Relaxed structures from a DFT study of Sb on Ge's site at the 90° Shockley partial in Ge (Fd-3m)

They can include metastable forms and reference structures, such as a clean host or a free molecule. Learned potentials proposed many of the starting structures, and made any amorphous part.

The defect in the dipole's cell (Ge575Sb, net moment 0.7 μB), relaxed in r2SCAN:
576
Lattice="19.6782 -19.7375 0.0104 21.9969 19.7375 -0.0297 0 0 16.0607" pbc="T T T"
Ge 20.515 -16.856 0.016
Ge 22.794 -16.017 0.014
Ge 15.747 -13.55 0.006
Ge 22.699 -13.559 0.011
Ge 18.066 -12.729 0.016
Ge 24.977 -12.693 0.008
Ge 11.005 -10.271 0.007
Ge 18.026 -10.262 0.011
Ge 24.948 -10.251 0.005
Ge 20.348 -9.446 0.009
Ge 20.375 -6.984 0.009
Ge 27.266 -6.996 -0.003
Ge 15.733 -6.153 0.002
Ge 22.699 -6.164 0.005
Ge 29.574 -6.196 0.019
Ge 8.611 -6.138 0.004
Ge 29.605 -3.751 0.028
Ge 15.833 -3.684 0.001
Ge 22.8 -3.703 0.005
Ge 3.829 -2.877 0.016
Ge 18.205 -2.876 0.002
Ge 25.131 -2.881 -0.004
Ge 18.52 -0.425 0.007
Ge 1.133 0.414 0.03
Ge 7.676 2.919 -0.007
Ge 21.148 2.87 -0.003
Ge 14.358 3.02 0.013
Ge 30.576 3.595 -0.001
Ge 23.494 3.702 -0.005
Ge 37.886 3.724 -0.01
Ge 16.661 3.765 0
Ge 30.638 6.098 0.013
Ge 16.721 6.201 0.003
Ge 23.607 6.163 -0.006
Ge 19.027 7.006 -0.005
Ge 25.948 6.976 -0.004
Ge 25.981 9.445 -0.008
Ge 12.159 9.457 -0.014
Ge 19.047 9.453 -0.002
Ge 14.459 10.253 0.023
Ge 21.351 10.28 -0.011
Ge 28.312 10.266 0.003
Ge 21.316 12.736 -0.013
Ge 28.289 12.744 -0.011
Ge 16.719 13.506 -0.015
Ge 23.62 13.563 -0.016
Ge 23.524 16.024 -0.016
Ge 18.9 16.822 -0.016
Ge 3.498 -0.414 0.08
Ge 7.951 0.452 0.068
Ge 14.432 12.685 0.058
Ge 31.917 -2.99 0.159
Ge 13.926 0.643 0.271
Ge 32.472 -0.644 0.684
Ge 11.606 0.651 1.299
Ge 34.784 -0.624 1.728
Ge 11.044 3.002 1.837
Ge 12.197 -6.076 1.942
Ge 12.234 -3.572 1.87
Ge 24.335 0.405 1.938
Ge 8.719 7.068 1.936
Ge 17.067 -16.864 2.026
Ge 19.355 -16.013 2.026
Ge 19.24 -13.556 2.021
Ge 26.127 -13.526 1.999
Ge 14.549 -12.755 2.023
Ge 21.542 -12.731 2.017
Ge 14.515 -10.264 2.01
Ge 21.503 -10.275 2.014
Ge 28.378 -10.249 1.983
Ge 30.691 -9.495 2.002
Ge 9.835 -9.426 2.023
Ge 16.855 -9.446 2.022
Ge 23.806 -9.443 2.015
Ge 30.682 -7.077 2.011
Ge 16.88 -6.969 2.022
Ge 23.828 -6.994 2.013
Ge 9.843 -6.918 2.009
Ge 19.225 -6.162 2.019
Ge 26.136 -6.18 2.006
Ge 5.033 -3.687 2.03
Ge 19.327 -3.697 2.021
Ge 26.219 -3.731 2.007
Ge 35.22 -3.018 2.012
Ge 21.675 -2.873 2.011
Ge 28.528 -2.938 2.045
Ge 7.354 -2.824 2.039
Ge 14.678 -2.812 1.988
Ge 28.764 -0.484 1.962
Ge 21.964 -0.419 1.989
Ge 17.492 0.426 2.037
Ge 39.374 0.409 1.99
Ge 4.271 2.887 2.014
Ge 17.718 2.882 2.012
Ge 24.649 2.858 1.991
Sb 34.148 3.522 1.993
Ge 27.043 3.646 1.987
Ge 20.039 3.706 2.007
Ge 6.514 3.77 1.979
Ge 13.273 3.899 1.994
Ge 27.122 6.128 1.993
Ge 20.146 6.162 2.003
Ge 34.173 6.22 1.997
Ge 13.3 6.303 2.009
Ge 29.48 6.931 2.037
Ge 15.609 7.034 2.012
Ge 22.465 6.994 2.001
Ge 29.504 9.435 2.009
Ge 15.612 9.461 2.025
Ge 22.499 9.456 2
Ge 17.904 10.279 2.006
Ge 24.82 10.28 1.998
Ge 17.866 12.722 2.005
Ge 24.795 12.747 1.996
Ge 20.154 13.55 1.998
Ge 27.115 13.582 1.998
Ge 20.056 15.999 1.992
Ge 22.332 16.844 1.991
Ge 22.024 19.306 2.002
Ge 32.97 -6.283 2.105
Ge 15.179 -0.382 2.082
Ge 4.672 0.436 2.086
Ge 31.496 2.704 2.115
Ge 32.954 -3.86 2.167
Ge 7.086 -0.353 2.193
Ge 31.052 0.29 2.425
Ge 11.743 -0.355 3.603
Ge 35.778 0.312 3.844
Ge 11.129 -2.761 3.907
Ge 38.193 -0.452 3.943
Ge 27.65 0.371 3.947
Ge 9.89 3.855 3.859
Ge 9.874 6.278 3.92
Ge 20.523 -16.852 4.034
Ge 22.799 -16.009 4.032
Ge 15.739 -13.57 4.034
Ge 22.695 -13.559 4.025
Ge 18.061 -12.743 4.028
Ge 24.981 -12.728 4.018
Ge 11.003 -10.276 4.033
Ge 18.027 -10.276 4.025
Ge 24.94 -10.285 4.017
Ge 20.348 -9.457 4.023
Ge 27.232 -9.468 3.999
Ge 13.338 -9.417 4.014
Ge 20.376 -6.996 4.021
Ge 27.231 -7.042 4.012
Ge 13.352 -6.914 3.984
Ge 29.541 -6.313 4.016
Ge 22.695 -6.168 4.019
Ge 8.68 -6.051 4.028
Ge 15.715 -6.124 4.028
Ge 29.564 -3.909 4.031
Ge 36.335 -3.775 4.045
Ge 22.795 -3.711 4.015
Ge 15.788 -3.643 4.034
Ge 8.67 -3.53 4.018
Ge 3.8 -2.886 4.027
Ge 18.183 -2.861 4.03
Ge 25.116 -2.89 4.011
Ge 3.479 -0.422 4.034
Ge 25.337 -0.433 3.987
Ge 1.153 0.424 4.012
Ge 20.871 0.416 4.033
Ge 28.133 2.805 4.041
Ge 14.295 2.91 3.977
Ge 21.162 2.87 4.011
Ge 7.625 3.017 4.013
Ge 16.607 3.713 4.015
Ge 23.509 3.698 4.001
Ge 37.863 3.7 4.003
Ge 16.7 6.166 4.017
Ge 23.619 6.165 4.003
Ge 19.009 6.984 4.009
Ge 25.963 6.98 4
Ge 32.982 6.956 4.045
Ge 12.161 7.072 4.013
Ge 19.037 9.435 4.008
Ge 12.153 9.49 4.022
Ge 26 9.46 4
Ge 14.466 10.243 4.04
Ge 21.34 10.269 4.009
Ge 28.337 10.299 4.011
Ge 21.307 12.725 4.006
Ge 28.337 12.795 4
Ge 16.718 13.52 4.023
Ge 23.608 13.553 4.002
Ge 23.504 16.01 3.998
Ge 18.905 16.835 4
Ge 18.5 -0.409 4.084
Ge 14.036 0.449 4.06
Ge 35.577 2.777 4.106
Ge 30.634 6.088 4.075
Ge 14.448 12.664 4.077
Ge 31.795 -3.016 4.19
Ge 30.561 3.585 4.194
Ge 8.051 0.629 4.297
Ge 31.224 -0.67 4.738
Ge 10.361 0.641 5.337
Ge 28.905 -0.653 5.758
Ge 39.359 0.407 5.95
Ge 10.924 2.982 5.866
Ge 19.341 -16.025 6.044
Ge 19.231 -13.565 6.041
Ge 26.125 -13.511 6.04
Ge 14.559 -12.733 6.039
Ge 21.535 -12.74 6.036
Ge 14.53 -10.255 6.017
Ge 21.495 -10.283 6.034
Ge 28.385 -10.26 6.002
Ge 23.798 -9.458 6.025
Ge 30.684 -9.465 6.038
Ge 9.832 -9.43 6.043
Ge 16.864 -9.442 6.03
Ge 16.891 -6.973 6.024
Ge 23.815 -7.011 6.027
Ge 30.677 -7.045 6.048
Ge 9.842 -6.927 6.033
Ge 19.232 -6.166 6.027
Ge 26.12 -6.208 6.02
Ge 12.192 -6.084 6.009
Ge 26.175 -3.773 6.023
Ge 5.016 -3.708 6.023
Ge 19.339 -3.705 6.025
Ge 12.22 -3.582 5.98
Ge 28.478 -3.031 6.012
Ge 21.685 -2.876 6.025
Ge 35.169 -2.936 6.034
Ge 7.317 -2.821 6.016
Ge 34.89 -0.472 5.965
Ge 21.979 -0.424 6.035
Ge 24.311 0.42 6.017
Ge 4.276 2.899 6.029
Ge 17.704 2.874 6.025
Ge 24.622 2.872 6.022
Ge 13.234 3.743 5.994
Ge 20.035 3.698 6.016
Ge 26.99 3.685 6.028
Ge 6.525 3.793 6.042
Ge 13.268 6.188 6.004
Ge 20.143 6.159 6.016
Ge 27.107 6.155 6.019
Ge 34.238 6.15 6.025
Ge 8.734 7.046 5.955
Ge 15.575 6.989 6.026
Ge 22.467 6.983 6.013
Ge 15.594 9.428 6.044
Ge 22.499 9.446 6.012
Ge 29.495 9.456 6.026
Ge 17.895 10.246 6.017
Ge 24.82 10.266 6.01
Ge 17.869 12.688 6.015
Ge 24.79 12.733 6.006
Ge 20.149 13.552 6.013
Ge 27.106 13.564 6.006
Ge 20.06 16.009 6.013
Ge 22.34 16.849 6.007
Ge 22.045 19.316 5.984
Ge 17.043 -16.866 6.051
Ge 32.976 -6.275 6.091
Ge 32.95 -3.855 6.149
Ge 14.632 -2.811 6.067
Ge 6.805 -0.383 6.126
Ge 4.503 0.432 6.066
Ge 17.32 0.43 6.093
Ge 31.988 2.786 6.146
Ge 34.307 3.672 6.064
Ge 29.461 6.967 6.055
Ge 14.894 -0.344 6.199
Ge 32.614 0.376 6.439
Ge 10.229 -0.387 7.615
Ge 10.85 -2.798 7.912
Ge 27.939 0.34 7.858
Ge 36.04 0.376 7.93
Ge 9.893 3.842 7.908
Ge 22.796 -16.016 8.046
Ge 22.7 -13.559 8.042
Ge 18.059 -12.733 8.049
Ge 24.978 -12.692 8.039
Ge 11.008 -10.29 8.046
Ge 18.024 -10.266 8.043
Ge 24.949 -10.251 8.036
Ge 13.345 -9.448 8.027
Ge 20.346 -9.448 8.041
Ge 27.25 -9.435 8.01
Ge 13.377 -6.96 8
Ge 20.374 -6.986 8.04
Ge 27.267 -6.996 8.028
Ge 15.731 -6.155 8.034
Ge 22.698 -6.164 8.037
Ge 8.61 -6.137 8.038
Ge 36.324 -3.803 8.016
Ge 8.527 -3.662 8.025
Ge 15.832 -3.686 8.033
Ge 22.801 -3.703 8.037
Ge 3.828 -2.876 8.047
Ge 18.204 -2.877 8.033
Ge 25.133 -2.88 8.029
Ge 18.519 -0.425 8.038
Ge 25.514 -0.435 7.96
Ge 38.344 -0.439 7.99
Ge 20.852 0.418 8.02
Ge 28.204 2.809 7.985
Ge 7.677 2.919 8.023
Ge 21.146 2.87 8.029
Ge 14.357 3.02 8.043
Ge 23.492 3.702 8.03
Ge 37.834 3.709 8.033
Ge 16.66 3.766 8.03
Ge 30.649 6.088 8.043
Ge 16.721 6.201 8.033
Ge 23.608 6.163 8.026
Ge 9.867 6.263 7.964
Ge 32.996 6.941 8.026
Ge 12.165 7.036 8.007
Ge 19.026 7.006 8.025
Ge 25.949 6.975 8.029
Ge 25.981 9.445 8.024
Ge 12.159 9.456 8.017
Ge 19.047 9.453 8.028
Ge 21.35 10.28 8.02
Ge 28.313 10.264 8.036
Ge 21.315 12.737 8.019
Ge 28.289 12.742 8.02
Ge 16.72 13.501 8.015
Ge 23.619 13.564 8.015
Ge 23.524 16.024 8.016
Ge 18.894 16.831 8.016
Ge 20.518 -16.856 8.052
Ge 15.742 -13.563 8.05
Ge 29.574 -6.196 8.05
Ge 29.606 -3.752 8.06
Ge 3.498 -0.413 8.111
Ge 1.133 0.415 8.064
Ge 7.951 0.452 8.098
Ge 35.534 2.816 8.051
Ge 30.615 3.586 8.074
Ge 14.459 10.252 8.053
Ge 14.433 12.683 8.089
Ge 31.917 -2.991 8.189
Ge 13.925 0.643 8.301
Ge 32.478 -0.65 8.719
Ge 11.606 0.651 9.33
Ge 34.79 -0.636 9.756
Ge 12.233 -3.573 9.901
Ge 11.044 3.002 9.868
Ge 26.128 -13.526 10.03
Ge 21.542 -12.73 10.047
Ge 14.505 -10.292 10.041
Ge 21.505 -10.274 10.044
Ge 28.378 -10.249 10.013
Ge 30.691 -9.497 10.033
Ge 23.807 -9.44 10.045
Ge 30.682 -7.079 10.041
Ge 23.832 -6.989 10.043
Ge 9.844 -6.922 10.039
Ge 19.22 -6.167 10.049
Ge 26.142 -6.172 10.036
Ge 12.196 -6.077 9.973
Ge 26.231 -3.72 10.038
Ge 35.219 -3.025 10.041
Ge 21.673 -2.875 10.041
Ge 14.676 -2.813 10.018
Ge 28.801 -0.457 9.994
Ge 21.963 -0.42 10.02
Ge 24.335 0.405 9.968
Ge 39.37 0.416 10.021
Ge 4.274 2.887 10.044
Ge 17.716 2.882 10.042
Ge 24.653 2.858 10.021
Ge 34.169 3.535 10.032
Ge 27.048 3.645 10.018
Ge 20.035 3.706 10.038
Ge 6.517 3.771 10.009
Ge 13.273 3.899 10.024
Ge 27.127 6.127 10.024
Ge 34.165 6.057 10.025
Ge 20.145 6.163 10.033
Ge 13.3 6.303 10.039
Ge 15.609 7.034 10.042
Ge 22.464 6.995 10.031
Ge 8.719 7.068 9.967
Ge 29.506 9.43 10.04
Ge 22.499 9.456 10.03
Ge 17.904 10.277 10.036
Ge 24.819 10.281 10.028
Ge 17.866 12.72 10.036
Ge 24.795 12.747 10.026
Ge 20.152 13.553 10.028
Ge 27.114 13.583 10.028
Ge 20.052 16.004 10.022
Ge 22.33 16.845 10.021
Ge 22.019 19.307 10.033
Ge 17.056 -16.856 10.056
Ge 19.348 -16.013 10.056
Ge 19.24 -13.556 10.051
Ge 14.507 -12.788 10.053
Ge 16.843 -9.458 10.052
Ge 9.837 -9.431 10.054
Ge 16.876 -6.979 10.053
Ge 32.969 -6.285 10.135
Ge 5.033 -3.687 10.06
Ge 19.325 -3.701 10.051
Ge 28.543 -2.917 10.076
Ge 7.353 -2.823 10.07
Ge 15.178 -0.383 10.112
Ge 4.673 0.436 10.116
Ge 17.49 0.426 10.067
Ge 31.709 2.757 10.144
Ge 29.488 6.924 10.066
Ge 15.612 9.46 10.055
Ge 32.954 -3.863 10.196
Ge 7.086 -0.353 10.223
Ge 31.092 0.351 10.449
Ge 11.743 -0.355 11.633
Ge 11.128 -2.76 11.937
Ge 35.76 0.346 11.857
Ge 9.89 3.855 11.89
Ge 24.982 -12.727 12.048
Ge 24.941 -10.284 12.047
Ge 27.233 -9.467 12.029
Ge 13.335 -9.423 12.039
Ge 27.233 -7.04 12.041
Ge 13.351 -6.918 12.013
Ge 29.543 -6.31 12.045
Ge 22.695 -6.167 12.049
Ge 22.797 -3.71 12.044
Ge 8.67 -3.53 12.048
Ge 25.119 -2.888 12.04
Ge 25.344 -0.431 12.014
Ge 38.175 -0.443 11.968
Ge 1.153 0.424 12.039
Ge 27.657 0.378 11.97
Ge 35.496 2.82 11.996
Ge 14.295 2.91 12.008
Ge 21.159 2.87 12.039
Ge 7.626 3.017 12.043
Ge 16.606 3.713 12.045
Ge 23.506 3.698 12.027
Ge 37.817 3.687 12.021
Ge 16.699 6.166 12.048
Ge 23.619 6.165 12.032
Ge 9.875 6.277 11.95
Ge 32.995 6.931 12.038
Ge 19.009 6.984 12.04
Ge 25.964 6.981 12.028
Ge 12.162 7.071 12.044
Ge 19.037 9.435 12.039
Ge 26 9.46 12.029
Ge 21.339 10.269 12.039
Ge 28.337 10.298 12.038
Ge 21.306 12.726 12.035
Ge 28.337 12.794 12.029
Ge 23.608 13.553 12.032
Ge 23.504 16.01 12.027
Ge 18.9 16.843 12.029
Ge 20.527 -16.851 12.058
Ge 22.802 -16.008 12.06
Ge 15.734 -13.582 12.05
Ge 22.696 -13.558 12.055
Ge 18.053 -12.747 12.056
Ge 11.007 -10.297 12.055
Ge 18.024 -10.28 12.053
Ge 20.346 -9.459 12.052
Ge 20.376 -6.997 12.05
Ge 8.679 -6.05 12.055
Ge 15.713 -6.127 12.057
Ge 29.568 -3.905 12.059
Ge 36.334 -3.779 12.072
Ge 15.787 -3.645 12.063
Ge 3.799 -2.886 12.057
Ge 18.181 -2.862 12.06
Ge 3.479 -0.422 12.063
Ge 18.498 -0.41 12.114
Ge 14.036 0.45 12.09
Ge 20.869 0.415 12.062
Ge 28.158 2.808 12.062
Ge 30.644 6.082 12.106
Ge 12.153 9.489 12.052
Ge 14.466 10.243 12.071
Ge 14.448 12.664 12.108
Ge 16.718 13.517 12.053
Ge 31.797 -3.009 12.216
Ge 30.6 3.577 12.177
Ge 8.052 0.629 12.328
Ge 31.231 -0.658 12.752
Ge 10.362 0.641 13.367
Ge 28.911 -0.65 13.78
Ge 10.924 2.982 13.897
Ge 14.529 -10.255 14.043
Ge 28.385 -10.26 14.031
Ge 26.121 -6.207 14.05
Ge 12.191 -6.083 14.036
Ge 12.22 -3.582 14.01
Ge 28.481 -3.028 14.04
Ge 7.317 -2.821 14.045
Ge 34.885 -0.472 13.974
Ge 24.312 0.42 14.042
Ge 39.358 0.407 13.97
Ge 24.622 2.872 14.044
Ge 13.234 3.743 14.025
Ge 20.035 3.698 14.045
Ge 26.989 3.685 14.038
Ge 34.305 3.672 14.021
Ge 13.268 6.188 14.035
Ge 20.143 6.159 14.046
Ge 27.106 6.155 14.047
Ge 34.237 6.151 14.038
Ge 8.734 7.046 13.986
Ge 22.466 6.983 14.042
Ge 22.499 9.446 14.042
Ge 17.895 10.247 14.049
Ge 24.82 10.266 14.039
Ge 17.869 12.689 14.047
Ge 24.79 12.733 14.035
Ge 20.149 13.552 14.041
Ge 27.106 13.564 14.035
Ge 20.061 16.008 14.037
Ge 22.34 16.849 14.036
Ge 22.045 19.316 14.011
Ge 17.045 -16.865 14.051
Ge 19.343 -16.025 14.064
Ge 19.231 -13.565 14.065
Ge 26.125 -13.511 14.07
Ge 14.559 -12.733 14.055
Ge 21.535 -12.739 14.065
Ge 21.495 -10.283 14.062
Ge 23.798 -9.457 14.054
Ge 30.684 -9.465 14.068
Ge 9.831 -9.43 14.058
Ge 16.863 -9.442 14.057
Ge 16.891 -6.973 14.053
Ge 23.815 -7.01 14.057
Ge 30.676 -7.045 14.077
Ge 9.842 -6.927 14.058
Ge 32.975 -6.273 14.121
Ge 19.232 -6.165 14.056
Ge 26.178 -3.771 14.052
Ge 5.016 -3.708 14.053
Ge 19.339 -3.705 14.054
Ge 21.685 -2.875 14.054
Ge 35.167 -2.936 14.057
Ge 14.632 -2.811 14.096
Ge 21.98 -0.424 14.063
Ge 4.503 0.432 14.096
Ge 17.319 0.43 14.123
Ge 4.276 2.899 14.058
Ge 17.704 2.874 14.055
Ge 6.525 3.793 14.072
Ge 15.575 6.989 14.057
Ge 29.459 6.968 14.075
Ge 15.594 9.429 14.075
Ge 29.495 9.457 14.053
Ge 32.947 -3.851 14.177
Ge 6.805 -0.383 14.156
Ge 14.894 -0.344 14.229
Ge 31.987 2.788 14.161
Ge 32.611 0.379 14.467
Ge 10.229 -0.387 15.645
Ge 10.85 -2.798 15.942
Ge 27.935 0.335 15.88
Ge 36.052 0.335 15.942
Ge 35.626 2.776 15.929
Ge 9.892 3.842 15.939
Ge 27.25 -9.435 16.04
Ge 13.377 -6.955 16.028
Ge 36.323 -3.796 16.044
Ge 25.509 -0.437 15.988
Ge 38.361 -0.45 16.015
Ge 20.853 0.418 16.048
Ge 28.176 2.805 16.005
Ge 9.867 6.263 15.994
Ge 12.165 7.036 16.037
Ge 32.983 6.964 16.022
Ge 13.347 -9.443 16.052
Ge 8.527 -3.662 16.054
